Relaxed structures: CdCl2 on PtSSe

In the stack, the two sheets are strained by up to about 3% to share a cell.

The stack (Cd12Cl24Pt13S13Se13), relaxed in r2SCAN+rVV10:
75
Lattice="13.1331 0 0 -6.5665 11.3736 0 0 0 22.9334" pbc="T T F"
S 7.579 0.29 7.017
S 4.039 1.165 7.019
S 0.503 2.041 7.021
S 10.103 2.918 7.019
S 6.565 3.792 7.016
S 3.027 4.664 7.018
S -0.505 5.543 7.019
S 9.092 6.42 7.018
S 5.556 7.29 7.021
S 2.022 8.164 7.019
S -1.514 9.04 7.019
S -5.051 9.916 7.022
S 4.548 10.788 7.02
Pt 0 0 8.229
Pt 9.599 0.875 8.222
Pt 6.061 1.748 8.219
Pt 2.524 2.624 8.226
Pt -1.011 3.502 8.227
Pt 8.587 4.376 8.221
Pt 5.049 5.249 8.223
Pt 1.514 6.123 8.227
Pt -2.021 7.001 8.227
Pt 7.576 7.875 8.227
Pt 4.041 8.748 8.228
Pt 0.508 9.623 8.225
Pt -3.03 10.498 8.227
Se 8.082 2.335 9.543
Se 4.545 3.203 9.549
Se 2.023 0.581 9.56
Se 11.618 1.464 9.557
Se 1.009 4.083 9.561
Se -2.529 4.963 9.555
Se 7.066 5.832 9.551
Se 3.532 6.704 9.559
Se 0.002 7.582 9.562
Se -3.536 8.456 9.56
Se 6.06 9.332 9.562
Se 2.529 10.209 9.556
Se -1.003 11.079 9.553
Cl 4.681 0.175 13.017
Cl 11.252 0.163 13.01
Cl 1.402 2.068 13.008
Cl 7.969 2.062 13.03
Cl -1.875 3.954 13.013
Cl 4.69 3.97 13.021
Cl 1.406 5.859 13.005
Cl 7.98 5.856 13.018
Cl -1.879 7.751 13.007
Cl 4.691 7.754 13.009
Cl -5.162 9.649 13.005
Cl 1.397 9.645 13.012
Cd 0.31 0.17 14.482
Cd 6.875 0.168 14.487
Cd 3.593 2.066 14.485
Cd 10.162 2.066 14.486
Cd 0.312 3.961 14.482
Cd 6.877 3.962 14.489
Cd -2.973 5.857 14.484
Cd 3.592 5.859 14.483
Cd 0.31 7.752 14.481
Cd 6.877 7.755 14.483
Cd -2.974 9.646 14.483
Cd 3.593 9.647 14.483
Cl 2.497 0.171 15.948
Cl 9.066 0.17 15.948
Cl -0.783 2.064 15.95
Cl 2.499 3.96 15.949
Cl -0.785 5.858 15.947
Cl 5.782 5.86 15.948
Cl -4.067 7.754 15.95
Cl 2.501 7.753 15.949
Cl -0.785 9.648 15.95
Cl 5.784 9.648 15.95
Cl 5.782 2.065 15.951
Cl 9.067 3.961 15.951
